Relaxed structures from a DFT study of interstitial O near the interface of amorphous Al2O3 on amorphous InGaZnO4

They can include metastable forms and reference structures, such as a clean host or a free molecule. Learned potentials proposed many of the starting structures, and made any amorphous part.

A periodic cell (Al52Ga20In20O159Zn20), relaxed in r2SCAN:
271
Lattice="11 0 0 0 11 0 0 0 25.6374" pbc="T T T"
Ga 8.281 3.742 0.333
O 7.58 9.485 0.251
O 0.274 9.928 0.266
In 2.564 3.954 0.516
Zn 6.914 0.249 0.666
Zn 3.553 0.538 0.69
O 5.707 7.189 0.663
Ga 5.695 5.306 1.092
O 8.976 5.317 1.09
In 3.581 7.517 1.09
O 1.393 7.723 1.136
In 9.416 9.092 1.091
O 5.873 3.228 1.194
In 10.954 6.143 1.162
O 3.841 5.391 1.33
O 3.099 2.204 1.64
O 9.061 2.65 1.631
O 3.365 9.8 1.592
Zn 10.963 2.895 1.664
O 0.406 0.978 1.774
Zn 1.49 9.646 1.843
O 0.932 4.466 2.177
O 5.819 0.278 2.33
O 9.677 7.516 2.541
Ga 5.83 2.096 2.582
O 8.837 10.559 2.553
O 6.419 5.554 2.871
Zn 8.471 5.785 2.955
Ga 10.412 0.289 3.148
O 4.351 7.702 3.092
Ga 2.884 2.011 3.435
Zn 8.875 2.83 3.546
O 0.446 9.707 3.503
In 4.341 9.879 3.472
O 1.123 6.703 3.693
O 7.173 2.045 3.854
O 4.631 2.671 3.895
Zn 5.029 4.681 3.988
Ga 1.37 4.858 3.964
Ga 10.791 7.947 3.961
O 2.96 0.345 4.152
O 9.365 4.526 4.249
In 7.472 10.91 4.236
O 1.66 2.987 4.342
Zn 2.937 7.108 4.289
In 6.092 7.327 4.296
O 10.113 1.438 4.549
O 6.092 9.394 4.463
O 3.239 5.169 4.561
O 7.978 6.897 5.022
Zn 1.662 10.155 5.015
O 3.034 8.824 5.139
Ga 5.768 2.392 5.508
O 6.21 4.207 5.534
Zn 0.139 2.892 5.636
O 8.833 10.079 5.624
O 10.723 8.085 5.753
O 0.864 4.864 5.876
O 6.681 0.904 6.027
In 8.305 4.979 5.958
O 5.102 6.789 6.108
In 2.816 4.015 6.353
O 4.171 2.3 6.56
In 9.851 0.499 6.706
Zn 0.337 6.495 6.722
In 8.752 8.22 6.65
O 0.925 10.718 6.72
In 3.961 8.27 6.944
Zn 2.786 0.878 7.054
O 1.529 2.497 7.145
O 9.748 2.609 7.06
O 4.229 10.362 7.33
Zn 5.669 5.353 7.356
O 9.453 6.237 7.37
O 1.836 7.608 7.577
In 6.428 10.804 7.746
O 7.448 4.406 7.793
O 7.052 8.777 7.811
Ga 0.882 9.213 7.824
O 4.006 4.48 8.023
O 8.472 0.389 8.351
O 10.167 8.882 8.414
In 8.091 2.542 8.522
Ga 4.402 2.681 8.52
O 6.07 1.872 8.645
In 0.282 3.063 8.742
Zn 8.547 5.506 8.997
O 3.337 1.142 9.064
O 4.231 8.284 9.067
Ga 3.894 10.177 9.227
O 5.941 6.072 9.252
O 1.972 9.721 9.307
O 10.963 1.075 9.354
O 9.501 3.843 9.626
Zn 2.269 7.561 9.561
In 6.338 8.108 9.659
O 5.681 10.393 9.897
Zn 1.654 0.523 9.986
O 1.679 3.919 10.008
Ga 9.992 7.885 9.982
O 8.328 7.034 10.195
Ga 4.694 5.251 10.294
O 0.487 6.909 10.341
In 9.401 0.172 10.355
O 4.535 3.382 10.376
Zn 6.045 1.373 10.561
O 7.982 1.717 10.638
O 3.198 6.354 10.755
Ga 2.867 3.032 11.171
O 9.738 9.31 11.167
O 2.231 1.378 11.601
In 9.254 3.026 11.642
In 1.21 5.353 11.617
O 3.413 9.32 11.761
Zn 7.499 6.257 11.942
O 5.431 5.86 11.995
Ga 4.235 7.46 11.953
O 5.924 8.409 11.954
Zn 5.081 10.268 12.218
O 10.158 1.014 12.334
O 5.262 1.167 12.274
O 0.069 3.606 12.309
O 8.144 4.549 12.451
O 2.806 4.188 12.586
Ga 0.948 1.252 12.866
Ga 9.816 8.803 12.937
O 8.295 7.672 13.173
O 0.579 8.252 13.324
Ga 2.306 9.115 13.257
Zn 4.395 4.8 13.41
O 3.262 7.354 13.476
O 0.445 5.648 13.591
Ga 6.025 1.93 13.713
Ga 6.71 8.386 13.785
O 1.52 10.758 13.813
O 7.878 2.098 13.89
O 5.915 3.738 13.982
Al 0.053 4.003 14.105
Al 7.753 4.031 14.094
O 6.25 10.139 14.061
O 9.488 9.963 14.263
O 0.619 2.25 14.371
In 9.603 1.102 14.627
Al 0.601 7.012 14.619
O 9.417 3.832 14.881
O 7.417 5.578 15.034
O 3.067 9.237 15.074
O 5.672 7.598 15.218
O 4.106 5.666 15.303
Al 3.611 7.503 15.292
O 5.321 1.412 15.401
O 10.149 7.351 15.544
Al 1.885 10.447 15.582
Al 5.997 10.819 15.639
O 1.948 6.759 15.68
O 3.049 3.353 15.768
Al 5.79 5.712 15.839
O 0.723 4.263 15.894
Al 9.67 9.172 15.886
Al 2.451 5.031 16.028
Al 8.63 6.529 15.986
Al 1.354 2.505 16.102
O 8.072 8.275 16.215
O 2.204 0.987 16.293
O 0.383 9.725 16.304
Al 4.567 2.74 16.413
O 9.01 10.895 16.402
O 7.569 0.064 16.552
O 10.567 1.96 16.609
Al 9.731 3.569 16.7
O 5.712 4.099 16.765
O 5.394 9.711 16.817
Al 6.453 8.223 16.939
O 8.022 2.792 17.246
O 8.888 5.174 17.168
O 3.888 7.636 17.286
O 6.597 6.402 17.382
Al 7.243 4.347 17.622
O 2.654 10.167 17.712
O 2.461 5.203 17.811
Al 7.84 1.194 17.943
O 4.246 1.935 17.938
Al 4.079 9.273 17.885
Al 0.881 9.614 18.038
Al 2.58 1.048 18.149
O 1.54 2.622 18.068
Al 2.652 6.864 18.324
O 10.298 3.58 18.507
O 1.318 7.975 18.516
Al 10.852 1.833 18.628
O 6.399 0.569 18.727
Al 1.144 4.32 18.691
O 6.722 8.525 18.709
O 10.166 9.148 18.66
O 0.815 0.242 18.822
O 9.261 0.931 18.923
O 0.117 5.782 18.943
Al 9.443 5.084 19.24
Al 7.176 6.81 19.15
O 7.447 4.749 19.334
O 8.915 6.855 19.329
Al 10.668 7.486 19.298
Al 5.035 1.531 19.515
O 4.506 9.343 19.651
Al 9.448 10.36 19.715
Al 6.33 9.976 19.82
O 3.277 0.894 19.91
O 3.405 6.749 19.937
O 5.914 6.4 20.342
O 0.443 1.958 20.445
O 1.878 4.257 20.372
O 5.948 2.815 20.473
O 7.945 10.194 20.534
Al 0.946 0.236 20.725
Al 4.805 7.769 20.744
Al 6.13 4.639 20.799
O 5.497 0.36 20.93
O 2.022 9.776 20.873
O 9.745 4.732 20.965
O 0.078 7.503 21.031
Al 3.712 10.477 20.98
Al 2.928 5.501 21.084
O 10.409 10.432 21.138
Al 1.292 3.01 21.504
O 6.171 8.78 21.465
O 4.361 4.601 21.655
Al 6.569 1.665 21.837
Al 0.034 5.803 21.833
Al 1.63 8.197 21.796
O 3.588 8.254 22.017
O 1.801 6.303 22.179
Al 7.563 9.618 22.158
O 8.24 2.351 22.263
O 7.17 4.874 22.308
Al 8.85 4.203 22.408
O 2.691 2.481 22.528
O 0.986 0.52 22.55
O 0.422 3.991 22.652
O 3.827 10.927 22.796
Al 4.135 3.4 22.942
Al 10.594 10.277 22.906
O 6.962 0.11 23.022
O 9.038 9.093 23.013
O 5.597 2.421 23.144
O 9.773 5.954 23.117
Al 2.452 0.881 23.338
O 0.752 8.892 23.301
O 5.013 6.45 23.611
Al 4.137 7.922 23.644
Al 6.567 5.771 23.724
Al 9.269 7.48 23.784
Al 5.325 10.837 23.751
Al 8.695 1.736 23.882
O 9.985 0.545 24.218
O 9.299 3.548 24.215
O 7.57 7.175 24.208
Al 0.085 3.947 24.347
O 5.36 9.132 24.263
O 4.056 3.498 24.71
O 2.825 8.064 24.776
O 2.132 0.552 24.997
Al 5.707 2.661 25.036
Al 1.041 8.412 25.029
O 6.683 4.612 25.105
O 5.184 0.825 25.232
O 7.492 1.957 25.19
O 0.998 5.16 25.216
O 10.261 7.681 25.248
Al 6.56 8.234 25.22
O 0.563 2.591 25.369
Al 0.431 0.76 25.539

A periodic cell (Al52Ga20In20O159Zn20), relaxed in r2SCAN:
271
Lattice="11 0 0 0 11 0 0 0 25.6374" pbc="T T T"
O 7.594 9.478 0.236
O 0.293 9.915 0.248
Ga 8.303 3.737 0.321
In 2.584 3.945 0.502
Zn 6.933 0.242 0.667
Zn 3.58 0.53 0.688
O 5.725 7.183 0.662
Ga 5.71 5.296 1.082
O 8.989 5.313 1.084
In 3.597 7.511 1.085
O 1.407 7.713 1.13
In 9.429 9.088 1.079
O 5.881 3.219 1.18
In 10.965 6.137 1.161
O 3.855 5.383 1.319
O 3.106 2.196 1.636
O 9.08 2.647 1.621
Zn 10.983 2.884 1.648
O 3.369 9.795 1.59
O 0.415 0.965 1.758
Zn 1.493 9.636 1.841
O 0.941 4.459 2.171
O 5.817 0.276 2.32
O 9.673 7.518 2.536
O 8.835 10.561 2.535
Ga 5.827 2.096 2.573
O 6.422 5.549 2.866
Zn 8.47 5.785 2.944
Ga 10.409 0.292 3.133
O 4.347 7.697 3.092
Ga 2.877 2.01 3.432
Zn 8.874 2.837 3.533
O 0.438 9.706 3.497
In 4.327 9.877 3.476
O 1.105 6.704 3.691
O 7.176 2.045 3.838
O 4.627 2.67 3.888
Zn 5.021 4.684 3.978
Ga 1.362 4.858 3.959
Ga 10.776 7.951 3.966
O 2.944 0.344 4.15
O 9.358 4.531 4.247
In 7.461 10.913 4.219
O 1.655 2.987 4.344
Zn 2.923 7.107 4.279
In 6.085 7.329 4.298
O 10.111 1.439 4.537
O 6.081 9.399 4.46
O 3.23 5.17 4.552
O 7.969 6.906 5.027
Zn 1.642 10.16 5.022
O 3.011 8.823 5.131
Ga 5.749 2.4 5.506
O 6.2 4.211 5.527
Zn 0.129 2.901 5.635
O 8.812 10.082 5.619
O 10.706 8.098 5.76
O 0.853 4.875 5.872
O 6.666 0.913 6.012
In 8.296 4.987 5.957
O 5.083 6.8 6.106
In 2.801 4.024 6.35
O 4.151 2.311 6.557
In 9.824 0.515 6.687
Zn 0.323 6.504 6.724
In 8.736 8.227 6.661
O 0.895 10.726 6.725
In 3.931 8.277 6.939
Zn 2.762 0.894 7.053
O 9.727 2.625 7.051
O 1.507 2.51 7.153
O 4.203 10.375 7.313
Zn 5.656 5.369 7.356
O 9.442 6.25 7.373
O 1.804 7.626 7.589
In 6.411 10.814 7.728
O 7.431 4.433 7.792
O 7.031 8.788 7.802
Ga 0.847 9.23 7.844
O 3.991 4.496 8.015
O 8.455 0.406 8.342
In 8.067 2.563 8.514
Ga 4.381 2.699 8.521
O 10.143 8.914 8.476
O 6.049 1.888 8.633
In 0.251 3.083 8.748
Zn 8.529 5.541 9.005
O 3.319 1.155 9.063
O 4.205 8.301 9.058
Ga 3.875 10.196 9.207
O 5.928 6.091 9.255
O 1.955 9.742 9.313
O 10.938 1.105 9.39
O 9.463 3.861 9.623
Zn 2.244 7.58 9.569
In 6.31 8.132 9.654
O 5.665 10.399 9.873
Zn 1.636 0.538 9.992
O 1.641 3.95 10.008
Ga 9.974 7.943 10.07
O 8.31 7.081 10.205
Ga 4.674 5.271 10.293
In 9.374 0.184 10.355
O 4.497 3.405 10.373
O 0.471 6.96 10.395
Zn 6.023 1.354 10.539
O 7.955 1.722 10.627
O 3.175 6.37 10.749
Ga 2.827 3.055 11.166
O 9.718 9.367 11.271
O 2.18 1.406 11.604
In 9.185 3.052 11.648
In 1.169 5.377 11.635
O 3.381 9.317 11.778
Zn 7.48 6.34 11.942
O 5.905 8.41 11.944
O 5.399 5.88 11.996
Ga 4.208 7.472 11.952
O 5.19 1.184 12.23
O 10.991 3.663 12.3
Zn 5.034 10.275 12.252
O 10.109 1.028 12.405
O 8.112 4.627 12.423
O 2.758 4.208 12.583
Ga 0.915 1.253 12.886
Ga 9.774 8.937 13.082
O 8.288 7.753 13.217
Ga 2.27 9.102 13.265
Zn 4.331 4.857 13.4
O 0.516 8.293 13.404
O 3.222 7.337 13.475
Ga 5.946 1.997 13.643
O 7.804 2.175 13.721
O 0.451 5.661 13.651
Ga 6.668 8.389 13.801
O 1.492 10.756 13.807
O 5.855 3.795 13.972
Al 7.709 4.064 14.043
O 6.161 10.133 14.029
Al 0.029 4.01 14.1
O 0.681 2.317 14.347
O 9.442 10.049 14.496
In 9.47 1.189 14.617
Al 0.57 7.035 14.678
O 9.38 3.78 14.849
O 7.408 5.576 15.017
O 3.039 9.23 15.075
O 5.63 7.576 15.202
O 5.29 1.433 15.33
O 4.077 5.656 15.316
Al 3.597 7.496 15.291
O 10.148 7.355 15.644
Al 1.847 10.441 15.565
Al 6.003 10.862 15.604
O 1.935 6.76 15.716
O 3.015 3.351 15.769
Al 5.775 5.67 15.819
O 7.73 0.406 16.031
O 0.656 4.235 15.959
Al 2.421 5.024 16.034
Al 8.621 6.502 15.983
Al 1.335 2.479 16.077
Al 9.63 9.169 16.084
O 8.02 8.2 16.181
O 2.193 0.97 16.284
O 0.386 9.721 16.34
Al 4.552 2.736 16.373
O 10.464 1.864 16.519
Al 9.734 3.544 16.686
O 5.717 4.061 16.739
O 5.473 9.732 16.797
Al 6.422 8.168 16.921
O 8.568 10.561 16.952
O 8.882 5.145 17.153
O 8.047 2.775 17.269
O 3.918 7.659 17.273
O 6.565 6.351 17.373
Al 7.241 4.307 17.616
O 2.691 10.171 17.723
O 2.48 5.199 17.811
Al 7.982 1.11 17.851
O 4.274 1.902 17.889
Al 4.131 9.297 17.862
O 1.518 2.589 18.044
Al 0.929 9.612 18.046
Al 2.605 1.038 18.136
Al 2.678 6.871 18.304
O 10.32 3.552 18.488
O 1.334 7.97 18.521
O 6.492 0.522 18.613
O 10.16 9.144 18.596
Al 10.883 1.83 18.715
Al 1.146 4.317 18.659
O 6.708 8.476 18.687
O 0.838 0.224 18.846
O 0.115 5.77 18.902
O 9.312 0.976 19.003
Al 7.177 6.771 19.131
Al 9.447 5.069 19.211
O 7.458 4.745 19.322
O 8.921 6.845 19.298
Al 10.673 7.471 19.268
Al 5.12 1.509 19.439
O 4.539 9.345 19.63
Al 9.486 10.36 19.702
Al 6.381 9.955 19.765
O 3.333 0.904 19.878
O 3.431 6.746 19.913
O 1.891 4.252 20.342
O 5.928 6.382 20.344
O 5.982 2.803 20.435
O 0.491 1.94 20.478
O 7.984 10.139 20.501
Al 0.98 0.21 20.744
Al 4.829 7.765 20.729
Al 6.146 4.623 20.787
O 5.569 0.353 20.851
O 9.764 4.722 20.94
O 2.074 9.77 20.865
Al 3.762 10.495 20.938
O 0.097 7.497 20.998
Al 2.95 5.495 21.054
O 10.447 10.391 21.128
Al 1.331 3.022 21.502
O 6.186 8.77 21.455
O 4.374 4.583 21.634
Al 6.598 1.658 21.807
Al 0.047 5.8 21.808
Al 1.659 8.182 21.776
O 3.609 8.213 22.009
O 1.814 6.287 22.148
Al 7.584 9.6 22.132
O 8.268 2.341 22.249
O 7.189 4.857 22.297
Al 8.873 4.194 22.389
O 2.711 2.466 22.523
O 1.016 0.476 22.562
O 0.441 3.991 22.641
O 3.878 10.933 22.754
Al 4.158 3.388 22.927
Al 10.613 10.249 22.903
O 6.98 0.097 22.988
O 9.054 9.08 23.004
O 5.624 2.413 23.119
O 9.785 5.948 23.092
Al 2.488 0.859 23.325
O 0.768 8.857 23.286
O 5.03 6.422 23.62
Al 4.157 7.896 23.636
Al 6.59 5.755 23.714
Al 5.357 10.818 23.737
Al 9.285 7.468 23.775
Al 8.719 1.729 23.87
O 10.005 0.533 24.204
O 9.322 3.541 24.204
O 7.587 7.161 24.201
Al 0.107 3.938 24.337
O 5.376 9.114 24.251
O 4.078 3.483 24.695
O 2.844 8.048 24.769
O 2.166 0.538 24.986
Al 5.73 2.649 25.019
Al 1.059 8.393 25.02
O 6.707 4.599 25.096
O 5.206 0.812 25.213
O 7.513 1.946 25.176
O 1.012 5.152 25.211
O 10.275 7.668 25.24
Al 6.576 8.221 25.211
O 0.59 2.579 25.353
Al 0.458 0.747 25.521

A periodic cell (Al52Ga20In20O159Zn20, charge +1, net moment 1 μB), relaxed in r2SCAN:
271
Lattice="11 0 0 0 11 0 0 0 25.6374" pbc="T T T"
O 7.585 9.484 0.22
O 0.288 9.924 0.248
Ga 8.303 3.755 0.31
In 2.58 3.95 0.492
Zn 6.969 0.258 0.685
Zn 3.572 0.532 0.68
O 5.711 7.184 0.651
Ga 5.702 5.3 1.075
O 8.978 5.33 1.088
In 3.585 7.508 1.08
O 1.399 7.722 1.14
In 9.419 9.09 1.054
O 5.876 3.232 1.173
In 10.955 6.149 1.169
O 3.848 5.381 1.324
O 3.106 2.202 1.629
O 9.085 2.662 1.607
Zn 10.985 2.902 1.639
O 3.351 9.806 1.592
O 0.419 0.982 1.748
Zn 1.474 9.64 1.848
O 0.933 4.477 2.175
O 5.827 0.28 2.345
O 9.637 7.546 2.542
O 8.789 10.61 2.454
Ga 5.793 2.112 2.563
O 6.399 5.558 2.867
Zn 8.449 5.813 2.943
Ga 10.364 0.309 3.077
O 4.3 7.692 3.092
Ga 2.845 2.019 3.419
Zn 8.835 2.878 3.502
O 0.388 9.729 3.491
In 4.281 9.873 3.482
O 1.033 6.716 3.718
O 7.148 2.083 3.827
O 4.592 2.685 3.878
Zn 4.978 4.694 3.96
Ga 1.331 4.871 3.964
Ga 10.72 7.987 3.985
In 7.376 10.909 4.128
O 2.917 0.359 4.15
O 1.636 3 4.343
O 9.338 4.549 4.253
Zn 2.858 7.122 4.254
In 6.035 7.316 4.295
O 10.089 1.463 4.483
O 6.022 9.381 4.471
O 3.196 5.192 4.559
O 7.93 6.904 5.013
Zn 1.6 10.2 5.01
O 2.947 8.834 5.121
Ga 5.725 2.408 5.477
O 6.157 4.224 5.524
O 8.762 10.041 5.474
Zn 0.103 2.93 5.616
O 10.659 8.123 5.795
O 6.594 0.882 5.947
O 0.828 4.873 5.884
In 8.247 4.989 5.949
O 5.069 6.811 6.132
In 2.781 4.015 6.343
In 9.752 0.529 6.48
O 4.138 2.302 6.555
In 8.658 8.235 6.612
Zn 0.264 6.492 6.716
O 0.804 10.732 6.7
In 3.858 8.266 6.917
O 9.706 2.617 7.012
Zn 2.735 0.892 7.061
O 1.484 2.486 7.129
O 4.138 10.367 7.324
Zn 5.617 5.36 7.368
O 9.384 6.28 7.383
O 1.732 7.621 7.582
In 6.313 10.809 7.672
O 7.4 4.415 7.787
O 7.015 8.808 7.819
Ga 0.767 9.224 7.799
O 3.96 4.48 8.017
O 8.405 0.396 8.139
In 8.064 2.538 8.476
Ga 4.379 2.683 8.501
O 6.048 1.853 8.62
O 10.075 8.996 8.559
In 0.227 3.042 8.718
Zn 8.513 5.495 9.006
O 4.158 8.267 9.023
O 3.292 1.157 9.085
Ga 3.812 10.16 9.231
O 5.896 6.052 9.297
O 1.887 9.739 9.26
O 10.885 1.14 9.52
Zn 2.229 7.569 9.549
O 9.442 3.81 9.609
In 6.266 8.091 9.63
O 5.619 10.371 9.877
Zn 1.589 0.513 9.991
O 1.669 3.84 9.979
In 9.311 10.936 9.992
Ga 9.953 7.863 10.07
O 8.291 7.013 10.231
Ga 4.66 5.226 10.349
O 4.542 3.361 10.354
O 0.466 6.902 10.351
Zn 6.066 1.376 10.539
O 8.031 1.538 10.566
O 3.156 6.357 10.781
Ga 2.876 2.935 11.124
O 9.676 9.332 11.234
In 1.201 5.278 11.545
O 2.206 1.308 11.626
In 9.229 2.875 11.621
O 3.334 9.332 11.563
O 5.855 8.377 11.894
Zn 7.495 6.2 11.954
Ga 4.192 7.425 11.976
Zn 5.044 10.261 12.04
O 5.362 5.842 12.074
O 5.238 1.158 12.224
O 10.947 3.695 12.275
O 8.032 4.429 12.377
O 2.819 4.129 12.501
O 10.175 1.02 12.597
Ga 0.98 1.247 12.949
Ga 9.717 8.925 13.028
Ga 2.173 9.173 12.985
O 8.241 7.724 13.193
O 0.504 8.296 13.264
Zn 4.373 4.647 13.418
O 3.231 7.668 13.527
O 0.697 5.616 13.609
Ga 6.624 8.402 13.729
Ga 5.979 1.781 13.755
O 7.81 2.053 13.893
O 1.608 10.7 13.861
O 5.85 3.611 14.039
Al 7.691 3.949 14.048
O 6.01 10.109 13.978
Al 0.081 4.02 14.065
O 0.869 2.409 14.33
Al 0.678 7.04 14.547
O 9.478 9.972 14.497
In 9.535 1.13 14.652
O 9.419 3.834 14.804
O 7.375 5.528 14.969
O 4.085 5.718 15.229
O 5.678 7.622 15.217
O 5.076 1.269 15.335
Al 3.675 7.58 15.326
O 3.462 9.524 15.255
Al 4.993 10.489 15.361
O 10.201 7.268 15.454
Al 1.946 10.431 15.631
O 1.987 6.894 15.684
O 3.042 3.411 15.784
Al 5.765 5.693 15.816
Al 8.667 6.434 15.859
O 0.669 4.29 15.967
Al 2.433 5.095 16.008
Al 9.774 9.007 15.981
Al 1.392 2.533 16.076
O 8.137 8.124 16.216
O 2.208 0.99 16.307
O 0.497 9.614 16.332
O 8.196 0.327 16.401
Al 4.552 2.715 16.372
O 10.513 1.905 16.462
Al 9.773 3.591 16.645
O 5.693 4.08 16.73
Al 6.525 8.212 16.93
O 5.538 9.746 16.856
O 8.738 10.284 17.035
O 8.902 5.175 17.108
O 8.017 2.84 17.212
O 3.938 7.661 17.282
O 6.564 6.356 17.374
Al 7.234 4.396 17.579
O 2.491 5.237 17.787
O 2.735 10.173 17.753
O 4.266 1.927 17.922
Al 4.182 9.282 17.914
Al 7.876 1.293 17.98
O 1.527 2.616 18.043
Al 0.977 9.59 18.095
Al 2.608 1.053 18.166
Al 2.73 6.872 18.341
O 10.303 3.554 18.462
Al 1.17 4.339 18.648
O 1.385 7.951 18.564
O 6.473 0.551 18.671
Al 10.896 1.85 18.7
O 6.765 8.495 18.702
O 10.246 9.127 18.665
O 0.855 0.245 18.82
O 9.315 0.964 18.923
O 0.124 5.765 18.903
Al 7.209 6.784 19.143
Al 9.459 5.065 19.228
O 7.483 4.746 19.304
O 8.948 6.841 19.327
Al 10.704 7.458 19.306
Al 5.087 1.519 19.485
O 4.566 9.334 19.665
Al 9.491 10.36 19.69
Al 6.389 9.96 19.806
O 3.32 0.898 19.912
O 3.48 6.736 19.939
O 1.91 4.262 20.335
O 6.001 2.801 20.443
O 5.965 6.387 20.353
O 0.488 1.956 20.461
O 7.996 10.189 20.517
Al 0.989 0.227 20.738
Al 6.164 4.623 20.788
Al 4.865 7.757 20.768
O 5.556 0.352 20.888
O 9.785 4.707 20.95
O 2.062 9.768 20.851
O 0.112 7.482 21.031
Al 3.758 10.471 20.975
Al 2.972 5.49 21.071
O 10.446 10.429 21.121
Al 1.341 3.029 21.494
O 6.227 8.773 21.462
O 4.397 4.577 21.633
Al 6.605 1.654 21.824
Al 0.072 5.789 21.834
Al 1.667 8.188 21.789
O 3.625 8.263 22.012
Al 7.61 9.619 22.148
O 8.274 2.342 22.249
O 1.848 6.296 22.163
O 7.199 4.859 22.296
Al 8.877 4.195 22.394
O 1.026 0.497 22.549
O 2.722 2.474 22.512
O 0.475 4.007 22.645
O 3.876 10.938 22.779
Al 4.168 3.389 22.928
Al 10.626 10.266 22.896
O 6.993 0.104 23.009
O 9.078 9.087 23.002
O 5.628 2.409 23.129
O 9.794 5.942 23.102
Al 2.491 0.876 23.328
O 0.784 8.879 23.288
O 5.036 6.443 23.581
Al 4.154 7.912 23.641
Al 6.591 5.766 23.706
Al 9.29 7.469 23.77
Al 5.362 10.83 23.755
Al 8.722 1.732 23.872
O 10.016 0.544 24.2
O 9.33 3.546 24.198
O 7.589 7.171 24.193
Al 0.112 3.954 24.336
O 5.37 9.124 24.256
O 4.08 3.491 24.693
O 2.838 8.044 24.772
O 2.162 0.546 24.983
Al 5.731 2.652 25.023
Al 1.057 8.403 25.022
O 6.705 4.611 25.09
O 5.215 0.819 25.236
O 7.519 1.958 25.179
O 1.008 5.168 25.218
O 10.279 7.672 25.235
Al 6.57 8.225 25.206
O 0.601 2.594 25.348
Al 0.458 0.758 25.515
